Relaxed structures: CuInSiTe4

In CuInSiTe4, one In atom in 5 was replaced by Zn, Cd or Pb. All runs used one cell of 35 atoms, in which the atoms and the lattice relaxed.

CuInSiTe4 (I-4), relaxed in r2SCAN (our DFT code):
{"group": "I-4", "cell": {"a": 6.244, "c": 11.36}, "sites": [["Cu", "2a", 0, 0, 0], ["In", "2b", 0, 0, 0.5], ["Si", "2c", 0, 0.5, 0.25], ["Te", "8g", 0.2308, 0.764, 0.1372]]}

CuInSiTe4 (I-4), relaxed in LDA (CP2K):
{"group": "I-4", "cell": {"a": 6.108, "c": 11.204}, "sites": [["Cu", "2a", 0, 0, 0], ["In", "2b", 0, 0, 0.5], ["Si", "2c", 0, 0.5, 0.25], ["Te", "8g", 0.2276, 0.2371, 0.8604]]}

Zn substituting for In in CuInSiTe4 (I-4), 1 in 5, relaxed in r2SCAN (our DFT code):
{"group": "I-4", "cell": {"a": 13.825, "c": 11.375}, "sites": [["Cu", "2a", 0, 0, 0], ["Cu", "8g", 0.1013, 0.2982, 0.5023], ["In", "8g", 0.0993, 0.2988, 0.9984], ["Si", "2c", 0, 0.5, 0.25], ["Si", "8g", 0.0993, 0.8022, 0.7466], ["Te", "8g", 0.0393, 0.6528, 0.3648], ["Te", "8g", 0.0452, 0.1401, 0.1388], ["Te", "8g", 0.0481, 0.1534, 0.6279], ["Te", "8g", 0.0612, 0.6483, 0.8601], ["Te", "8g", 0.24, 0.2553, 0.361], ["Zn", "2b", 0, 0, 0.5]]}

Zn substituting for In in CuInSiTe4 (I-4), 1 in 5, relaxed in PBEsol (our DFT code):
{"group": "I-4", "cell": {"a": 13.586, "c": 11.256}, "sites": [["Cu", "2a", 0, 0, 0], ["Cu", "8g", 0.1016, 0.2988, 0.502], ["In", "8g", 0.0991, 0.2986, 0.9981], ["Si", "2c", 0, 0.5, 0.25], ["Si", "8g", 0.0999, 0.8024, 0.7464], ["Te", "8g", 0.0399, 0.6572, 0.3628], ["Te", "8g", 0.0402, 0.1407, 0.1413], ["Te", "8g", 0.0517, 0.1527, 0.6292], ["Te", "8g", 0.0611, 0.644, 0.8573], ["Te", "8g", 0.2395, 0.7405, 0.1416], ["Zn", "2b", 0, 0, 0.5]]}

Zn substituting for In in CuInSiTe4 (I-4), 1 in 5, relaxed in LDA (CP2K):
{"group": "I-4", "cell": {"a": 13.51, "c": 11.239}, "sites": [["Cu", "2a", 0, 0, 0], ["Cu", "8g", 0.1016, 0.2988, 0.5018], ["In", "8g", 0.0991, 0.2986, 0.998], ["Si", "2c", 0, 0.5, 0.25], ["Si", "8g", 0.1, 0.8024, 0.7465], ["Te", "8g", 0.0399, 0.1413, 0.1413], ["Te", "8g", 0.0405, 0.6574, 0.3628], ["Te", "8g", 0.0519, 0.1522, 0.6292], ["Te", "8g", 0.0605, 0.6438, 0.8574], ["Te", "8g", 0.2392, 0.7411, 0.1416], ["Zn", "2b", 0, 0, 0.5]]}

Cd substituting for In in CuInSiTe4 (I-4), 1 in 5, relaxed in r2SCAN (our DFT code):
{"group": "I-4", "cell": {"a": 13.921, "c": 11.377}, "sites": [["Cd", "2b", 0, 0, 0.5], ["Cu", "2a", 0, 0, 0], ["Cu", "8g", 0.0995, 0.2996, 0.5004], ["In", "8g", 0.1005, 0.2984, 0], ["Si", "2c", 0, 0.5, 0.25], ["Si", "8g", 0.0977, 0.7989, 0.7492], ["Te", "8g", 0.0401, 0.6525, 0.3627], ["Te", "8g", 0.0485, 0.1387, 0.1383], ["Te", "8g", 0.0524, 0.161, 0.6367], ["Te", "8g", 0.0599, 0.6469, 0.8644], ["Te", "8g", 0.2387, 0.252, 0.3623]]}

Cd substituting for In in CuInSiTe4 (I-4), 1 in 5, relaxed in PBEsol (our DFT code):
{"group": "I-4", "cell": {"a": 13.679, "c": 11.254}, "sites": [["Cd", "2b", 0, 0, 0.5], ["Cu", "2a", 0, 0, 0], ["Cu", "8g", 0.0997, 0.2999, 0.5], ["In", "8g", 0.1004, 0.2983, 0.9998], ["Si", "2c", 0, 0.5, 0.25], ["Si", "8g", 0.098, 0.7991, 0.7489], ["Te", "8g", 0.0406, 0.6569, 0.3606], ["Te", "8g", 0.0438, 0.1391, 0.1409], ["Te", "8g", 0.0563, 0.1601, 0.6381], ["Te", "8g", 0.0596, 0.6425, 0.8616], ["Te", "8g", 0.2391, 0.257, 0.3597]]}

Cd substituting for In in CuInSiTe4 (I-4), 1 in 5, relaxed in LDA (CP2K):
{"group": "I-4", "cell": {"a": 13.601, "c": 11.237}, "sites": [["Cd", "2b", 0, 0, 0.5], ["Cu", "2a", 0, 0, 0], ["Cu", "8g", 0.0997, 0.2998, 0.4999], ["In", "8g", 0.1003, 0.2984, 0.9997], ["Si", "2c", 0, 0.5, 0.25], ["Si", "8g", 0.098, 0.7993, 0.7489], ["Te", "8g", 0.0411, 0.6572, 0.3606], ["Te", "8g", 0.0434, 0.1397, 0.1408], ["Te", "8g", 0.0568, 0.1595, 0.6386], ["Te", "8g", 0.0591, 0.6422, 0.8615], ["Te", "8g", 0.2396, 0.2571, 0.3599]]}

Pb substituting for In in CuInSiTe4 (I-4), 1 in 5, relaxed in r2SCAN (our DFT code):
{"group": "I-4", "cell": {"a": 14.089, "c": 11.336}, "sites": [["Cu", "2a", 0, 0, 0], ["Cu", "8g", 0.0969, 0.6996, 0.5022], ["In", "8g", 0.1009, 0.7012, 0.998], ["Pb", "2b", 0, 0, 0.5], ["Si", "2d", 0, 0.5, 0.75], ["Si", "8g", 0.0981, 0.2044, 0.2475], ["Te", "8g", 0.0409, 0.3487, 0.6396], ["Te", "8g", 0.0522, 0.8629, 0.8625], ["Te", "8g", 0.0554, 0.8296, 0.3533], ["Te", "8g", 0.0597, 0.3535, 0.1313], ["Te", "8g", 0.2382, 0.7516, 0.6355]]}

Pb substituting for In in CuInSiTe4 (I-4), 1 in 5, relaxed in PBEsol (our DFT code):
{"group": "I-4", "cell": {"a": 13.845, "c": 11.206}, "sites": [["Cu", "2a", 0, 0, 0], ["Cu", "8g", 0.0974, 0.2998, 0.5026], ["In", "8g", 0.1009, 0.2989, 0.9981], ["Pb", "2b", 0, 0, 0.5], ["Si", "2d", 0, 0.5, 0.75], ["Si", "8g", 0.0983, 0.7959, 0.2475], ["Te", "8g", 0.041, 0.6558, 0.6421], ["Te", "8g", 0.0477, 0.1375, 0.86], ["Te", "8g", 0.0599, 0.6423, 0.1338], ["Te", "8g", 0.0599, 0.1695, 0.3506], ["Te", "8g", 0.2388, 0.2534, 0.6388]]}

Pb substituting for In in CuInSiTe4 (I-4), 1 in 5, relaxed in LDA (CP2K):
{"group": "I-4", "cell": {"a": 13.734, "c": 11.198}, "sites": [["Cu", "2a", 0, 0, 0], ["Cu", "8g", 0.0978, 0.7003, 0.5025], ["In", "8g", 0.1006, 0.7009, 0.9984], ["Pb", "2b", 0, 0, 0.5], ["Si", "2d", 0, 0.5, 0.75], ["Si", "8g", 0.0987, 0.2035, 0.2479], ["Te", "8g", 0.0414, 0.3437, 0.6418], ["Te", "8g", 0.0466, 0.8616, 0.8599], ["Te", "8g", 0.0595, 0.358, 0.1348], ["Te", "8g", 0.0598, 0.8325, 0.3521], ["Te", "8g", 0.2397, 0.7455, 0.639]]}
